Relaxed structures from a DFT study of vanadium on S's site in free-standing monolayer 2H-WS2

They can include metastable forms and reference structures, such as a clean host or a free molecule. Learned potentials proposed many of the starting structures, and made any amorphous part.

A slab (S71VW36, charge -1, net moment 2 μB), relaxed in HSE06:
108
Lattice="18.9535 0 0 -9.4768 16.4142 0 0 0 19" pbc="T T F"
S 0.006 1.82 7.727
S 3.191 1.809 7.793
S 15.755 1.8 7.782
S -1.58 4.609 7.78
S 1.59 4.608 7.781
S 0.002 7.329 7.84
S -7.866 15.479 7.791
S 4.712 15.486 7.843
S 7.861 15.468 7.781
S 6.325 1.826 7.871
S 9.477 1.826 7.888
S 12.629 1.826 7.869
S 4.748 4.563 7.861
S 7.902 4.559 7.888
S 11.056 4.558 7.889
S 14.212 4.56 7.862
S -3.165 7.302 7.866
S 3.168 7.306 7.862
S 6.322 7.296 7.884
S 9.479 7.292 7.893
S 12.636 7.294 7.887
S -4.74 10.03 7.885
S -1.583 10.042 7.874
S 1.58 10.042 7.872
S 4.739 10.03 7.88
S 7.898 10.025 7.883
S 11.059 10.025 7.885
S -6.314 12.758 7.868
S -3.157 12.765 7.878
S -0.003 12.77 7.88
S 3.15 12.762 7.872
S 6.312 12.753 7.862
S 9.478 12.754 7.858
S -4.724 15.494 7.856
S -1.577 15.503 7.88
S 1.57 15.502 7.877
W 18.935 0.002 9.285
W -1.56 2.729 9.27
W 1.563 2.751 9.287
W 3.145 0.006 9.37
W 6.314 0.002 9.428
W 9.475 0 9.442
W 12.637 -0.002 9.421
W 4.721 2.733 9.404
W 7.893 2.734 9.443
W 11.062 2.733 9.443
W 14.236 2.728 9.403
W -3.143 5.461 9.4
W 0.009 5.475 9.356
W 3.15 5.467 9.399
W 6.315 5.469 9.437
W 9.479 5.469 9.449
W 12.644 5.466 9.438
W -4.733 8.204 9.44
W -1.578 8.209 9.418
W 1.58 8.211 9.417
W 4.736 8.206 9.436
W 7.897 8.206 9.446
W 11.059 8.206 9.448
W -6.318 10.947 9.44
W -3.159 10.945 9.439
W -0.001 10.945 9.435
W 3.158 10.944 9.435
W 6.318 10.945 9.436
W 9.477 10.945 9.434
W -7.903 13.691 9.4
W -4.742 13.681 9.426
W -1.582 13.68 9.439
W 1.578 13.679 9.436
W 4.736 13.676 9.418
W 7.897 13.686 9.397
W 6.323 16.404 9.357
S 3.06 1.83 10.921
S 15.9 1.808 10.912
S -1.517 4.485 10.909
S 1.533 4.496 10.918
S -7.952 15.577 10.918
S 7.933 15.572 10.918
S 6.287 1.825 10.984
S 9.477 1.823 11
S 12.668 1.821 10.98
S 4.714 4.549 10.97
S 14.246 4.543 10.971
S 7.89 4.557 11.001
S 11.068 4.555 11.001
S -3.141 7.272 10.978
S 0.003 7.271 10.953
S 3.145 7.277 10.976
S 6.311 7.291 10.998
S 9.478 7.295 11.006
S 12.646 7.289 11
S -4.737 10.031 10.997
S -1.578 10.024 10.99
S 1.578 10.025 10.988
S 4.737 10.032 10.994
S 7.898 10.039 10.997
S 11.055 10.038 10.998
S -6.334 12.79 10.981
S -3.167 12.773 10.994
S -0.001 12.767 10.995
S 3.164 12.771 10.989
S 6.328 12.787 10.976
S 9.475 12.791 10.968
S -4.77 15.519 10.962
S -1.589 15.506 10.995
S 1.587 15.505 10.992
S 4.764 15.512 10.955
V -0.081 1.868 11.273

A slab (S71VW36, charge -1, net moment 4 μB), relaxed in HSE06:
108
Lattice="18.9535 0 0 -9.4768 16.4142 0 0 0 19" pbc="T T F"
S 0.002 1.826 7.666
S 3.222 1.801 7.688
S 15.762 1.812 7.718
S -1.584 4.562 7.731
S 1.591 4.622 7.69
S -7.898 15.498 7.731
S 7.874 15.482 7.72
S 6.338 1.824 7.777
S 9.482 1.824 7.799
S 12.629 1.825 7.787
S 4.758 4.571 7.766
S 7.91 4.563 7.8
S 11.06 4.562 7.806
S 14.214 4.561 7.79
S -3.162 7.292 7.794
S -0.004 7.311 7.77
S 3.17 7.311 7.779
S 6.327 7.304 7.8
S 9.484 7.299 7.813
S 12.638 7.297 7.812
S -4.741 10.029 7.811
S -1.584 10.033 7.799
S 1.578 10.036 7.793
S 4.742 10.034 7.8
S 7.902 10.034 7.807
S 11.058 10.033 7.812
S -6.322 12.765 7.794
S -3.159 12.76 7.799
S -0.005 12.763 7.798
S 3.151 12.759 7.792
S 6.316 12.761 7.788
S 9.478 12.766 7.791
S -4.725 15.49 7.768
S -1.575 15.497 7.792
S 1.57 15.497 7.791
S 4.712 15.487 7.764
W 18.909 0.04 9.242
W 17.381 2.676 9.239
W 1.614 2.751 9.168
W 3.152 0.018 9.283
W 6.317 0.001 9.337
W 4.738 2.736 9.308
W 14.228 2.726 9.33
W -3.143 5.453 9.332
W 0.011 5.454 9.284
W 3.159 5.469 9.309
W 6.321 5.473 9.347
W -1.578 8.201 9.346
W 1.58 8.204 9.338
W -7.905 13.702 9.332
W -4.742 13.682 9.345
W 4.734 13.677 9.34
W 7.896 13.695 9.331
W 3.155 16.411 9.339
W 6.312 16.412 9.291
W 7.899 2.735 9.353
W 11.061 2.733 9.358
W 9.482 5.472 9.366
W 12.644 5.467 9.362
W -4.731 8.202 9.366
W 4.739 8.208 9.354
W 7.9 8.211 9.366
W 11.061 8.21 9.372
W -3.159 10.942 9.363
W -0.002 10.94 9.356
W 3.157 10.941 9.355
W 6.319 10.949 9.359
W -6.319 10.952 9.366
W 9.477 10.952 9.362
W -1.582 13.678 9.355
W 1.576 13.676 9.353
W -0.002 16.412 9.354
S 3.078 1.837 10.824
S -1.524 4.462 10.843
S 1.551 4.478 10.824
S -7.951 15.6 10.843
S 6.296 1.826 10.891
S 9.477 1.821 10.913
S 12.657 1.817 10.901
S 15.865 1.8 10.857
S 4.724 4.55 10.878
S 14.241 4.542 10.899
S 7.892 4.557 10.913
S 11.065 4.554 10.92
S -3.14 7.267 10.907
S 0.005 7.257 10.876
S 3.15 7.273 10.893
S 6.314 7.292 10.913
S 9.478 7.296 10.926
S 12.645 7.289 10.924
S -4.737 10.032 10.922
S -1.577 10.02 10.913
S 1.578 10.019 10.908
S 4.736 10.032 10.914
S 7.897 10.041 10.921
S 11.056 10.042 10.925
S -6.332 12.797 10.907
S -3.166 12.774 10.913
S -0.002 12.765 10.913
S 3.16 12.769 10.908
S 6.324 12.789 10.902
S 9.475 12.799 10.9
S -4.767 15.525 10.875
S -1.59 15.506 10.907
S 1.582 15.502 10.907
S 4.752 15.51 10.88
S 7.913 15.578 10.857
V 0.161 1.924 11.334

A slab (S71VW36, charge -2, net moment 3 μB), relaxed in r2SCAN+rVV10:
108
Lattice="19.0199 0 0 -9.5099 16.4717 0 0 0 19" pbc="T T F"
S 0 1.829 7.743
S 3.214 1.81 7.792
S 15.809 1.81 7.794
S -1.59 4.621 7.793
S 1.589 4.62 7.793
S -7.887 15.529 7.793
S 7.887 15.528 7.792
S 6.353 1.829 7.877
S 9.51 1.829 7.897
S 12.668 1.829 7.877
S 4.762 4.578 7.868
S 7.928 4.574 7.898
S 11.092 4.574 7.899
S 14.258 4.579 7.869
S -3.176 7.331 7.877
S 3.176 7.33 7.877
S 6.342 7.323 7.898
S 9.51 7.32 7.907
S 12.679 7.323 7.898
S 0 7.353 7.851
S -4.754 10.066 7.897
S -1.586 10.075 7.886
S 1.586 10.075 7.886
S 4.755 10.065 7.896
S 7.923 10.063 7.898
S 11.097 10.063 7.898
S -6.334 12.8 7.877
S -3.161 12.805 7.887
S 0 12.81 7.892
S 3.162 12.805 7.886
S 6.334 12.8 7.877
S 9.51 12.802 7.869
S -4.726 15.539 7.852
S 4.727 15.539 7.851
S -1.576 15.551 7.887
S 1.576 15.551 7.887
W -0.002 0.006 9.299
W -1.577 2.742 9.3
W 1.58 2.739 9.299
W 4.743 2.736 9.412
W 14.278 2.736 9.412
W -3.156 5.483 9.411
W -0.001 5.494 9.373
W 3.157 5.482 9.411
W -1.582 8.239 9.435
W 1.583 8.238 9.435
W -7.924 13.741 9.412
W -4.751 13.726 9.436
W 4.751 13.726 9.435
W 7.924 13.741 9.411
W -6.336 16.47 9.373
W -3.168 16.467 9.436
W 3.169 16.467 9.436
W 6.337 16.468 9.373
W 7.922 2.74 9.456
W 11.099 2.74 9.456
W 6.335 5.487 9.45
W 9.51 5.487 9.465
W 12.685 5.487 9.451
W -4.75 8.234 9.456
W 4.75 8.234 9.455
W 7.923 8.236 9.465
W 11.097 8.236 9.465
W -6.338 10.986 9.456
W -3.167 10.982 9.455
W 0 10.981 9.453
W 3.167 10.982 9.455
W 6.339 10.985 9.455
W 9.51 10.986 9.45
W -1.584 13.725 9.453
W 1.584 13.725 9.453
W 0 16.467 9.455
S 3.068 1.824 10.931
S 15.953 1.823 10.93
S -1.528 4.489 10.931
S 1.529 4.488 10.929
S -7.971 15.648 10.93
S 7.971 15.647 10.931
S 6.31 1.825 10.998
S 9.51 1.826 11.018
S 12.711 1.825 10.998
S 4.726 4.558 10.985
S 7.915 4.569 11.019
S 11.105 4.569 11.019
S 14.294 4.558 10.985
S -3.151 7.296 10.998
S 0 7.293 10.976
S 3.152 7.295 10.998
S 6.33 7.314 11.019
S 9.51 7.32 11.026
S 12.69 7.314 11.019
S -4.752 10.067 11.018
S -1.582 10.058 11.012
S 1.583 10.057 11.012
S 4.752 10.067 11.018
S 7.925 10.076 11.019
S 11.095 10.077 11.019
S -6.352 12.839 10.998
S -3.175 12.816 11.013
S 0 12.81 11.017
S 3.176 12.816 11.012
S 6.352 12.838 10.998
S 9.51 12.844 10.985
S -4.778 15.569 10.976
S -1.592 15.557 11.013
S 1.593 15.557 11.012
S 4.779 15.569 10.976
V 0.003 1.828 11.257

A slab (S71VW36, charge -2, net moment 3 μB), relaxed in r2SCAN+rVV10:
108
Lattice="19.0199 0 0 -9.5099 16.4717 0 0 0 19" pbc="T T F"
S 0 1.828 7.743
S 3.213 1.809 7.792
S 15.809 1.809 7.793
S -1.59 4.62 7.791
S 1.589 4.619 7.792
S -7.888 15.528 7.793
S 7.887 15.527 7.792
S 6.353 1.828 7.876
S 9.51 1.827 7.896
S 12.668 1.828 7.876
S 4.762 4.577 7.868
S 7.928 4.573 7.897
S 11.092 4.573 7.897
S 14.258 4.577 7.868
S -3.176 7.33 7.876
S 3.176 7.329 7.876
S 6.341 7.321 7.897
S 9.51 7.318 7.906
S 12.679 7.321 7.897
S 0 7.352 7.85
S -4.755 10.064 7.896
S -1.586 10.074 7.885
S 1.586 10.074 7.885
S 4.754 10.064 7.896
S 7.923 10.061 7.897
S 11.097 10.061 7.897
S -6.334 12.799 7.876
S -3.162 12.804 7.886
S 0 12.809 7.891
S 3.162 12.804 7.885
S 6.334 12.798 7.876
S 9.51 12.801 7.868
S -4.726 15.538 7.851
S 1.576 15.55 7.886
S 4.727 15.538 7.851
S -1.576 15.55 7.886
W -0.002 0.005 9.299
W -1.577 2.741 9.299
W 1.579 2.738 9.299
W 4.743 2.734 9.411
W 14.278 2.735 9.411
W -3.156 5.482 9.41
W -0.001 5.492 9.372
W 3.156 5.481 9.41
W 6.335 5.485 9.449
W 12.685 5.485 9.449
W -1.583 8.237 9.434
W 1.583 8.237 9.434
W 9.51 10.985 9.45
W -7.924 13.74 9.411
W -4.751 13.725 9.435
W 4.751 13.724 9.435
W 7.924 13.739 9.411
W -6.336 16.468 9.373
W -3.168 16.466 9.435
W 3.168 16.466 9.435
W 6.337 16.467 9.373
W 7.922 2.739 9.455
W 11.099 2.739 9.455
W 9.51 5.486 9.464
W -4.75 8.233 9.455
W 4.75 8.232 9.454
W 7.923 8.235 9.464
W 11.097 8.235 9.464
W -6.338 10.984 9.455
W -3.167 10.981 9.454
W 0 10.98 9.452
W 3.167 10.981 9.454
W 6.338 10.984 9.455
W -1.584 13.724 9.452
W 1.584 13.724 9.452
W 0 16.466 9.454
S 3.068 1.822 10.931
S 15.953 1.822 10.93
S -1.528 4.487 10.93
S 1.528 4.487 10.929
S -7.971 15.646 10.93
S 7.971 15.645 10.931
S 6.31 1.824 10.998
S 9.51 1.825 11.017
S 12.711 1.824 10.997
S 4.726 4.557 10.984
S 7.915 4.568 11.018
S 11.105 4.568 11.018
S 14.294 4.557 10.984
S -3.152 7.295 10.997
S 0 7.291 10.975
S 3.152 7.294 10.997
S 6.33 7.313 11.018
S 9.51 7.318 11.025
S 12.69 7.313 11.018
S -4.752 10.066 11.017
S -1.583 10.056 11.011
S 1.583 10.056 11.011
S 4.752 10.065 11.017
S 7.925 10.075 11.018
S 11.095 10.075 11.018
S -6.352 12.837 10.998
S -3.175 12.815 11.012
S 0 12.809 11.016
S 3.175 12.815 11.012
S 6.351 12.837 10.998
S 9.51 12.842 10.984
S -4.778 15.568 10.976
S -1.592 15.556 11.012
S 1.593 15.556 11.012
S 4.779 15.568 10.976
V 0 1.83 11.257

A slab (S71VW36, charge -2, net moment 1 μB), relaxed in HSE06:
108
Lattice="18.9535 0 0 -9.4768 16.4142 0 0 0 19" pbc="T T F"
S 0.002 1.815 7.729
S 3.186 1.804 7.806
S 15.765 1.801 7.802
S -1.585 4.615 7.785
S 1.589 4.612 7.786
S -7.864 15.47 7.794
S 7.864 15.466 7.79
S 6.319 1.828 7.897
S 9.476 1.828 7.917
S 12.635 1.828 7.897
S 4.744 4.557 7.883
S 7.898 4.554 7.915
S 11.056 4.555 7.915
S 14.209 4.557 7.88
S -3.167 7.306 7.876
S 0 7.336 7.85
S 3.167 7.305 7.878
S 6.321 7.29 7.906
S 9.476 7.287 7.915
S 12.633 7.289 7.906
S -4.741 10.031 7.899
S -1.582 10.046 7.888
S 1.583 10.047 7.888
S 4.74 10.03 7.899
S 7.896 10.019 7.9
S 11.058 10.02 7.9
S 9.476 12.749 7.869
S -6.312 12.753 7.877
S -3.153 12.767 7.894
S -0.001 12.776 7.901
S 3.153 12.765 7.894
S 6.312 12.752 7.878
S -4.72 15.494 7.87
S -1.576 15.506 7.904
S 1.575 15.507 7.903
S 4.717 15.492 7.866
W -1.548 2.745 9.278
W 1.548 2.75 9.287
W 9.471 16.41 9.288
W 6.31 0.004 9.447
W 12.644 0.002 9.445
W 4.708 2.728 9.425
W 14.246 2.73 9.424
W -3.147 5.465 9.408
W 0.005 5.477 9.359
W 3.143 5.465 9.411
W -1.58 8.212 9.427
W 1.579 8.212 9.427
W -6.32 10.945 9.45
W 0 10.947 9.448
W 9.477 10.94 9.445
W -7.9 13.687 9.406
W -4.744 13.679 9.437
W 4.742 13.68 9.435
W 7.899 13.688 9.406
W -6.339 16.408 9.378
W 6.339 16.402 9.374
W 9.477 0 9.465
W 7.887 2.733 9.468
W 11.066 2.731 9.467
W 6.31 5.465 9.457
W 9.476 5.466 9.471
W 12.647 5.463 9.456
W -4.733 8.205 9.451
W 4.734 8.204 9.452
W 7.895 8.204 9.463
W 11.058 8.204 9.463
W -3.159 10.946 9.451
W 3.161 10.945 9.451
W 6.32 10.944 9.45
W -1.582 13.682 9.456
W 1.581 13.682 9.456
S 3.029 1.816 10.932
S 15.928 1.811 10.927
S -1.521 4.496 10.913
S 1.523 4.498 10.921
S -7.951 15.566 10.924
S 7.948 15.566 10.926
S 6.277 1.824 11.003
S 9.476 1.824 11.021
S 12.678 1.823 11.001
S 4.702 4.547 10.985
S 14.252 4.546 10.985
S 7.885 4.555 11.021
S 11.07 4.556 11.02
S -3.14 7.275 10.984
S -0.001 7.272 10.957
S 3.14 7.275 10.986
S 6.308 7.29 11.013
S 9.477 7.295 11.02
S 12.647 7.289 11.011
S -4.739 10.033 11.005
S -1.579 10.023 10.998
S 1.579 10.025 10.998
S 4.738 10.032 11.006
S 7.898 10.037 11.009
S 11.056 10.038 11.008
S -6.336 12.787 10.988
S -3.169 12.772 11.004
S -0.001 12.768 11.008
S 3.169 12.771 11.003
S 6.335 12.787 10.987
S 9.476 12.789 10.972
S -4.777 15.516 10.972
S -1.592 15.505 11.012
S 1.593 15.506 11.011
S 4.775 15.516 10.971
V -0.028 1.87 11.271

A slab (S71VW36, charge +1, net moment 2 μB), relaxed in HSE06:
108
Lattice="18.9535 0 0 -9.4768 16.4142 0 0 0 19" pbc="T T F"
S -0.008 1.819 7.661
S 15.764 1.821 7.746
S -1.587 4.612 7.724
S -7.854 15.469 7.723
S 7.878 15.476 7.744
S 3.143 1.848 7.782
S 6.311 1.836 7.834
S 9.475 1.833 7.845
S 12.638 1.841 7.832
S 1.592 4.533 7.782
S 4.737 4.559 7.838
S 11.049 4.562 7.844
S 14.201 4.563 7.814
S -3.166 7.307 7.81
S 0.01 7.315 7.8
S 3.166 7.283 7.834
S 6.317 7.289 7.85
S 9.471 7.291 7.848
S 12.629 7.296 7.834
S -4.738 10.031 7.825
S -1.574 10.04 7.818
S 1.592 10.035 7.829
S 4.746 10.024 7.844
S 7.896 10.023 7.843
S 11.054 10.024 7.834
S -6.311 12.754 7.81
S -3.148 12.767 7.818
S 0.01 12.773 7.828
S 3.168 12.766 7.832
S 6.333 12.76 7.831
S 9.474 12.752 7.813
S -4.716 15.501 7.801
S -1.57 15.511 7.829
S 1.584 15.511 7.833
S 4.729 15.497 7.808
S 7.892 4.561 7.85
W 0.032 0.008 9.211
W -1.553 2.759 9.214
W 3.143 0.005 9.322
W 15.815 0.012 9.32
W 1.487 2.683 9.3
W -0.003 5.456 9.321
W 6.315 0.005 9.38
W 9.481 0.005 9.395
W 12.65 0.01 9.383
W 4.709 2.733 9.384
W 7.888 2.737 9.404
W 11.062 2.74 9.402
W 14.242 2.748 9.369
W 3.142 5.447 9.384
W -3.153 5.467 9.351
W 6.309 5.466 9.408
W 9.474 5.471 9.409
W 12.638 5.473 9.392
W -4.736 8.207 9.384
W -1.577 8.207 9.366
W 1.582 8.202 9.379
W 4.735 8.198 9.403
W 7.895 8.205 9.408
W 11.056 8.207 9.399
W -6.316 10.945 9.384
W -3.155 10.945 9.379
W 0.006 10.944 9.383
W 3.166 10.944 9.394
W 6.325 10.945 9.401
W 9.479 10.943 9.392
W -7.899 13.686 9.351
W -4.738 13.681 9.366
W -1.575 13.683 9.383
W 1.59 13.684 9.389
W 4.754 13.685 9.382
W 7.922 13.695 9.367
S 3.056 1.803 10.892
S 6.289 1.819 10.947
S 12.669 1.833 10.941
S 15.909 1.819 10.906
S -1.537 4.506 10.868
S 1.51 4.481 10.892
S 14.238 4.564 10.931
S -3.145 7.281 10.925
S -0.003 7.267 10.91
S 3.141 7.273 10.947
S -4.733 10.034 10.94
S -1.576 10.025 10.934
S 1.579 10.026 10.943
S -6.323 12.785 10.925
S -3.162 12.772 10.934
S 0.005 12.769 10.942
S 3.173 12.776 10.946
S 6.342 12.79 10.94
S 9.492 12.784 10.93
S -4.764 15.514 10.91
S -1.584 15.505 10.944
S 1.595 15.51 10.946
S 4.775 15.523 10.917
S -7.924 15.566 10.868
S 7.949 15.601 10.904
S 9.477 1.825 10.958
S 4.712 4.544 10.953
S 7.89 4.555 10.967
S 11.064 4.561 10.961
S 6.311 7.291 10.966
S 9.479 7.296 10.965
S 12.645 7.297 10.951
S 4.739 10.031 10.957
S 7.903 10.037 10.96
S 11.062 10.037 10.95
V -0.567 1.489 11.339

A slab (S71VW36, net moment 3 μB), relaxed in HSE06:
108
Lattice="18.9535 0 0 -9.4768 16.4142 0 0 0 19" pbc="T T F"
S -0.003 1.821 7.659
S 15.763 1.813 7.723
S -1.585 4.631 7.702
S -7.853 15.469 7.715
S 7.886 15.476 7.729
S 3.148 1.84 7.771
S 6.312 1.835 7.827
S 9.476 1.832 7.836
S 12.639 1.836 7.819
S 1.589 4.542 7.768
S 4.736 4.556 7.828
S 7.892 4.559 7.841
S 11.049 4.56 7.832
S 14.202 4.563 7.796
S -3.166 7.317 7.791
S 0.012 7.324 7.783
S 3.166 7.285 7.821
S 6.316 7.288 7.839
S 9.471 7.29 7.836
S 12.63 7.297 7.819
S -4.736 10.035 7.811
S -1.572 10.046 7.805
S 1.592 10.039 7.817
S 4.744 10.024 7.832
S 7.896 10.021 7.829
S 11.056 10.024 7.819
S -6.307 12.755 7.797
S -3.146 12.77 7.808
S 0.011 12.776 7.819
S 3.166 12.767 7.821
S 6.325 12.757 7.813
S 9.477 12.751 7.797
S -4.713 15.5 7.79
S -1.568 15.511 7.821
S 1.585 15.511 7.824
S 4.733 15.496 7.796
W 0.041 0.007 9.211
W -1.558 2.775 9.187
W 15.826 0.009 9.303
W 1.496 2.684 9.294
W 14.247 2.744 9.35
W -3.154 5.477 9.328
W -0.005 5.468 9.303
W -1.576 8.213 9.35
W -7.894 13.685 9.335
W 7.915 13.69 9.346
W -6.329 16.412 9.312
W 6.317 0.003 9.371
W 9.484 0.005 9.387
W 12.653 0.008 9.371
W 4.708 2.731 9.374
W 7.89 2.735 9.395
W 11.065 2.739 9.39
W 3.141 5.45 9.369
W 6.308 5.465 9.397
W 9.475 5.47 9.397
W 12.64 5.472 9.376
W -4.735 8.211 9.367
W 1.582 8.207 9.366
W 4.734 8.199 9.391
W 7.896 8.204 9.395
W 11.057 8.207 9.384
W -6.315 10.946 9.369
W -3.154 10.947 9.367
W 0.007 10.948 9.372
W 3.166 10.946 9.383
W 6.324 10.945 9.385
W 9.48 10.943 9.375
W -4.735 13.681 9.355
W -1.573 13.684 9.374
W 1.59 13.685 9.38
W 4.753 13.684 9.368
S -1.543 4.514 10.841
S 3.055 1.797 10.886
S 6.289 1.819 10.938
S 9.481 1.825 10.948
S 12.677 1.832 10.927
S 15.929 1.827 10.868
S 1.507 4.485 10.879
S 4.709 4.545 10.941
S 11.069 4.561 10.947
S 14.245 4.562 10.91
S -3.145 7.285 10.907
S -0.004 7.273 10.895
S 3.139 7.274 10.933
S 12.647 7.297 10.934
S -4.732 10.035 10.926
S -1.575 10.027 10.921
S 1.58 10.028 10.931
S 4.741 10.032 10.944
S 7.904 10.039 10.944
S 11.063 10.039 10.935
S -6.323 12.784 10.911
S -3.161 12.772 10.924
S 0.006 12.77 10.933
S 3.175 12.777 10.935
S 6.342 12.791 10.925
S 9.489 12.786 10.911
S -4.762 15.511 10.901
S -1.582 15.505 10.935
S 1.599 15.51 10.937
S 4.786 15.525 10.901
S -7.924 15.56 10.857
S 7.972 15.592 10.86
S 7.891 4.556 10.956
S 6.311 7.291 10.953
S 9.481 7.297 10.951
V -0.411 1.681 11.341

A slab (S71VW36, net moment 1 μB), relaxed in HSE06:
108
Lattice="18.9535 0 0 -9.4768 16.4142 0 0 0 19" pbc="T T F"
S 0 1.826 7.72
S 3.211 1.794 7.8
S 15.743 1.794 7.799
S -1.592 4.618 7.795
S 1.592 4.618 7.795
S 6.331 1.827 7.895
S 9.477 1.828 7.914
S 12.623 1.827 7.895
S 4.747 4.572 7.892
S 7.901 4.567 7.921
S 11.053 4.568 7.92
S 14.207 4.572 7.892
S -3.172 7.3 7.909
S 0 7.332 7.878
S 3.172 7.3 7.909
S 6.323 7.304 7.928
S 9.477 7.304 7.935
S 12.631 7.304 7.928
S -4.745 10.034 7.93
S -1.584 10.039 7.916
S 1.585 10.039 7.916
S 4.746 10.034 7.93
S 7.9 10.036 7.936
S 11.054 10.036 7.936
S -6.326 12.766 7.918
S -3.158 12.761 7.917
S 0 12.765 7.917
S 3.159 12.761 7.917
S 6.327 12.766 7.918
S 9.477 12.766 7.917
S -7.9 15.497 7.856
S -4.72 15.485 7.884
S -1.573 15.498 7.908
S 1.574 15.498 7.908
S 4.721 15.485 7.884
S 7.901 15.497 7.855
W -1.565 2.742 9.265
W 1.565 2.742 9.265
W 3.15 0.001 9.4
W 15.805 0.002 9.4
W 0 0.083 9.37
W 4.725 2.736 9.425
W 14.229 2.736 9.425
W -3.145 5.452 9.438
W 0 5.466 9.378
W 3.146 5.452 9.438
W 6.316 0.002 9.453
W 9.477 0.001 9.469
W 12.639 0.002 9.453
W 7.894 2.737 9.47
W 11.06 2.737 9.47
W 6.313 5.472 9.474
W 9.477 5.474 9.485
W 12.641 5.472 9.474
W -4.737 8.205 9.484
W -1.58 8.203 9.46
W 1.581 8.203 9.46
W 4.737 8.205 9.484
W 7.897 8.212 9.494
W 11.057 8.212 9.494
W -3.16 10.944 9.481
W 0 10.941 9.476
W 3.161 10.944 9.481
W -6.321 10.953 9.489
W 6.322 10.953 9.489
W 9.477 10.954 9.491
W -7.908 13.705 9.46
W -4.741 13.682 9.465
W -1.58 13.679 9.473
W 1.581 13.679 9.473
W 4.742 13.682 9.465
W 7.908 13.705 9.46
S 3.065 1.827 10.925
S 15.889 1.827 10.925
S 6.289 1.827 11.007
S 9.477 1.825 11.028
S 12.665 1.827 11.007
S -1.501 4.463 10.957
S 1.502 4.463 10.957
S 4.716 4.54 11.004
S 14.238 4.54 11.004
S 7.89 4.555 11.034
S 11.064 4.555 11.034
S -3.143 7.265 11.018
S 0 7.258 10.988
S 3.144 7.265 11.018
S 6.311 7.289 11.043
S 9.477 7.295 11.05
S 12.643 7.289 11.043
S -4.737 10.033 11.043
S -1.577 10.02 11.031
S 1.578 10.02 11.031
S 4.738 10.033 11.043
S -6.33 12.798 11.03
S -3.164 12.775 11.032
S 0 12.768 11.032
S 3.164 12.775 11.032
S 6.33 12.798 11.03
S 9.477 12.801 11.031
S -4.762 15.523 10.995
S -1.587 15.509 11.023
S 1.588 15.509 11.023
S 4.762 15.523 10.995
S -7.932 15.598 10.975
S 7.933 15.598 10.975
S 7.897 10.042 11.05
S 11.057 10.042 11.05
V 0 2.222 11.28

A slab (S71VW36, charge -1, net moment 2 μB), relaxed in HSE06:
108
Lattice="18.9535 0 0 -9.4768 16.4142 0 0 0 19" pbc="T T F"
S -0.005 1.827 7.726
S 3.202 1.806 7.784
S 15.741 1.808 7.777
S -1.59 4.602 7.783
S 1.578 4.588 7.796
S -7.855 15.472 7.778
S -4.708 15.484 7.84
S 4.711 15.487 7.846
S 7.858 15.483 7.786
S 6.328 1.824 7.864
S 9.472 1.823 7.88
S 12.616 1.823 7.86
S 4.74 4.564 7.865
S 7.893 4.561 7.886
S 11.044 4.561 7.881
S 14.197 4.566 7.851
S -3.169 7.305 7.861
S -0.001 7.311 7.853
S 3.16 7.294 7.876
S 6.314 7.297 7.891
S 9.469 7.298 7.892
S 12.626 7.3 7.881
S -4.742 10.03 7.881
S -1.581 10.034 7.876
S 1.581 10.031 7.882
S 4.737 10.028 7.892
S 7.891 10.031 7.891
S 11.05 10.031 7.886
S -6.315 12.754 7.863
S -3.152 12.756 7.873
S 0.001 12.76 7.881
S 3.154 12.757 7.88
S 6.317 12.761 7.875
S 9.47 12.763 7.864
S -1.571 15.495 7.872
S 1.569 15.495 7.874
W 0.01 0.017 9.271
W 1.575 2.705 9.291
W 17.36 2.726 9.276
W 3.165 -0.001 9.355
W 12.631 -0.001 9.418
W 15.787 0.013 9.36
W 4.727 2.727 9.401
W 7.891 2.732 9.437
W 11.053 2.734 9.434
W 14.216 2.732 9.393
W -0.01 5.455 9.367
W 3.141 5.452 9.409
W 6.309 5.467 9.44
W 9.471 5.471 9.445
W 12.631 5.47 9.429
W 15.795 5.463 9.392
W -1.583 8.202 9.421
W 1.575 8.2 9.429
W 4.73 8.201 9.447
W 11.052 8.21 9.445
W 14.214 8.204 9.434
W -6.32 10.946 9.437
W -3.159 10.939 9.436
W -0.002 10.938 9.439
W 3.155 10.94 9.445
W 6.316 10.95 9.447
W 9.473 10.952 9.439
W -7.899 13.692 9.399
W -4.737 13.675 9.417
W -1.58 13.674 9.435
W 1.578 13.675 9.438
W 4.736 13.681 9.426
W 7.901 13.704 9.408
W -3.157 16.41 9.418
W -0.002 16.411 9.436
W 7.891 8.209 9.451
S 3.078 1.808 10.918
S 15.87 1.828 10.914
S -1.554 4.479 10.911
S 1.52 4.463 10.924
S -7.927 15.582 10.907
S 7.939 15.612 10.919
S 6.292 1.818 10.977
S 9.474 1.821 10.994
S 12.655 1.824 10.974
S 4.712 4.539 10.974
S 14.229 4.547 10.961
S 7.887 4.553 10.999
S 11.059 4.556 10.994
S -3.152 7.269 10.975
S -0.008 7.257 10.96
S 3.139 7.264 10.987
S 6.307 7.288 11.004
S 9.474 7.295 11.005
S 12.638 7.29 10.994
S -4.74 10.029 10.994
S -1.582 10.018 10.991
S 1.574 10.018 10.996
S 4.734 10.03 11.004
S 7.896 10.042 11.004
S 11.053 10.041 10.998
S -6.329 12.789 10.976
S -3.166 12.768 10.989
S -0.002 12.763 10.995
S 3.163 12.772 10.995
S 6.33 12.797 10.985
S 9.478 12.801 10.973
S -4.759 15.512 10.953
S -1.587 15.501 10.989
S 1.584 15.504 10.99
S 4.758 15.522 10.957
V -0.023 1.746 11.274
